Relaxed structures: Fm-3m KCl(100) on I4/mmm Rb2CaH4(001)

1 cell of KCl(100) on 1 of Rb2CaH4(001), with [01-1] along [010]; the film is strained by +1.1% and +1.1% in the plane and +0.0% along its normal. The learned potential PET-MAD placed the film on the substrate, for up to three pairs of terminations. DFT then relaxed up to 6 Å on each side of the interface, with the rest of the substrate held and the rest of the film rigid, and the same atoms of each slab alone.

The interface (3 Ca, 6 Cl, 12 H, 6 K and 6 Rb atoms), relaxed in r2SCAN+rVV10:
33
Lattice="4.459 0 0 0 4.459 0 0 0 51.2" pbc="T T F"
H 0 4.451 6.7
Rb 2.23 2.224 6.796
H 2.227 0.002 9.01
Ca 4.458 0.001 8.992
H 0.004 2.231 9.013
Rb 2.229 2.229 11.166
H 0 0 11.29
H 2.229 2.229 14.042
Rb 0 0 14.166
H 2.229 0 16.344
H 0 2.229 16.344
Ca 2.229 2.229 16.344
Rb 0 0 18.523
H 2.229 2.229 18.646
H 0 0 21.399
Rb 2.229 2.229 21.522
Ca 0.002 0.006 23.691
H 2.232 0.009 23.68
H 0.004 2.236 23.682
Rb 2.236 2.24 25.8
H 0 0.008 26.01
K 4.455 0.017 28.877
Cl 2.225 2.246 28.977
Cl 0.003 0.022 32.024
K 2.235 2.252 32.046
K 0 0.014 35.145
Cl 2.23 2.244 35.145
Cl 0 0.014 38.265
K 2.23 2.244 38.265
K 0.011 0.022 41.388
Cl 2.224 2.242 41.386
Cl 4.458 0.011 44.502
K 2.23 2.243 44.485

The slab of I4/mmm Rb2CaH4(001) alone (3 Ca, 12 H and 6 Rb atoms), relaxed in r2SCAN+rVV10:
21
Lattice="4.459 0 0 0 4.459 0 0 0 33.6" pbc="T T F"
H 0 4.451 7.157
Rb 2.23 2.224 7.254
Ca 4.458 0.001 9.45
H 2.227 0.002 9.467
H 0.004 2.231 9.47
Rb 2.229 2.229 11.623
H 0 0 11.747
H 2.229 2.229 14.5
Rb 0 0 14.623
H 2.229 0 16.802
H 0 2.229 16.802
Ca 2.229 2.229 16.802
Rb 0 0 18.98
H 2.229 2.229 19.103
H 0 0 21.856
Rb 2.229 2.229 21.979
H 2.229 0.004 24.14
H 0 2.234 24.14
Ca 0.003 0.005 24.151
Rb 2.231 2.23 26.349
H 0.004 4.453 26.443

The strained slab of Fm-3m KCl(100) alone (6 Cl and 6 K atoms), relaxed in r2SCAN+rVV10:
12
Lattice="4.459 0 0 0 4.459 0 0 0 28.8" pbc="T T F"
K 4.452 0.013 6.631
Cl 2.217 2.243 6.609
Cl 4.453 0.009 9.713
K 2.226 2.237 9.711
K 0 0.011 12.834
Cl 2.23 2.241 12.834
Cl 0 0.011 15.954
K 2.23 2.241 15.954
K 0.011 0.019 19.077
Cl 2.224 2.239 19.075
Cl 0 0.009 22.191
K 2.23 2.241 22.174
